Relaxed surfaces of YAlTeO6 (P312)

Miller indices refer to the conventional cell with roughly a = 5.0 Å, c = 4.6 Å. A slab's termination, or an adsorbate's site, needn't be the most stable one. Unless it was free, the lattice is the bulk crystal's, which may come from another functional.

A (11-22) slab (6 Al, 36 O, 6 Te and 6 Y atoms), relaxed in r2SCAN:
54
Lattice="7.0102 0 0 0 8.69 0 0 0 26.5143" pbc="T T F"
O 6.63 8.654 7.756
O 1.716 1.62 8.522
O 1.759 7.149 8.598
Y 3.219 8.544 8.939
Te 6.951 1.338 8.977
Al 0.067 7.307 8.999
O 5.056 1.631 9.134
O 5.092 7.128 9.168
O 4.634 4.35 9.378
O 6.96 2.878 10.121
O 6.978 5.837 10.123
O 0.151 0.005 10.296
Al 5.045 2.938 10.491
Te 5.068 5.77 10.507
Y 1.615 4.396 10.682
O 3.185 2.747 10.947
O 3.198 5.971 10.996
O 3.082 8.668 11.174
O 5.384 4.331 11.77
O 5.194 1.622 11.95
O 5.213 7.052 11.981
Te 3.323 1.465 12.358
Al 3.349 7.226 12.381
Y 6.741 8.678 12.526
O 1.441 1.578 12.748
O 1.458 7.122 12.761
O 1.239 4.349 12.901
O 3.633 0.004 13.613
O 3.414 2.777 13.754
O 3.431 5.923 13.767
Y 5.141 4.333 13.988
Al 1.523 2.881 14.133
Te 1.549 5.81 14.156
O 6.67 2.707 14.534
O 6.688 5.967 14.565
O 6.499 8.676 14.744
O 1.79 4.323 15.34
O 1.674 1.626 15.518
O 1.687 7.092 15.568
Y 3.257 0.051 15.833
Te 6.814 1.425 16.007
Al 6.837 7.283 16.023
O 4.721 4.35 16.218
O 4.904 1.492 16.391
O 4.922 7.223 16.393
O 0.239 0.005 17.136
O 6.791 2.783 17.347
O 6.826 5.976 17.38
Al 4.805 2.962 17.515
Te 4.932 5.683 17.537
Y 1.653 4.199 17.575
O 3.113 2.804 17.916
O 3.156 5.965 17.993
O 5.253 4.309 18.759

A (2-1-12) slab (6 Al, 36 O, 6 Te and 6 Y atoms), relaxed in r2SCAN:
54
Lattice="7.0102 0 0 0 8.69 0 0 0 24.6301" pbc="T T F"
O 0.725 4.332 7.48
O 0.333 1.734 7.806
O 0.183 6.746 7.834
O 3.144 1.57 7.913
O 3.107 4.297 7.991
O 3.107 6.948 7.992
Te 1.825 2.833 8.07
Y 5.403 4.556 8.123
Al 1.824 5.798 8.074
O 5.719 0.012 9.324
Y 3.434 8.473 9.386
O 5.569 2.881 9.515
Al 6.901 1.464 9.601
Te 6.939 7.248 9.641
O 5.468 5.962 9.668
O 1.15 0.011 9.864
O 1.358 2.826 9.881
O 1.312 5.876 9.872
O 3.887 4.387 11.156
O 3.74 1.607 11.264
O 3.735 7.107 11.34
Te 5.105 2.926 11.423
O 6.523 1.618 11.45
Al 5.121 5.82 11.527
O 6.545 7.123 11.526
Y 1.605 4.403 11.561
O 6.335 4.376 11.732
O 2.128 0.031 12.898
Y 6.858 0.058 13.069
Al 3.342 1.475 13.103
O 1.918 2.778 13.104
O 1.94 5.963 13.18
Te 3.358 7.271 13.207
O 4.728 2.762 13.291
O 4.722 5.952 13.366
O 4.576 0.042 13.474
O 0.094 7.171 14.749
O 0.141 1.531 14.758
O 0.303 4.356 14.766
O 2.995 1.617 14.962
Te 1.524 2.903 14.989
Al 1.562 5.809 15.029
O 2.894 7.226 15.115
Y 5.029 4.128 15.244
O 2.744 4.357 15.306
Y 3.059 0.211 16.507
Al 6.639 1.453 16.556
O 5.355 2.603 16.638
Te 6.638 7.178 16.56
O 5.356 8.642 16.639
O 5.319 5.915 16.717
O 1.27 2.401 16.796
O 1.119 6.079 16.824
O 0.727 8.677 17.15
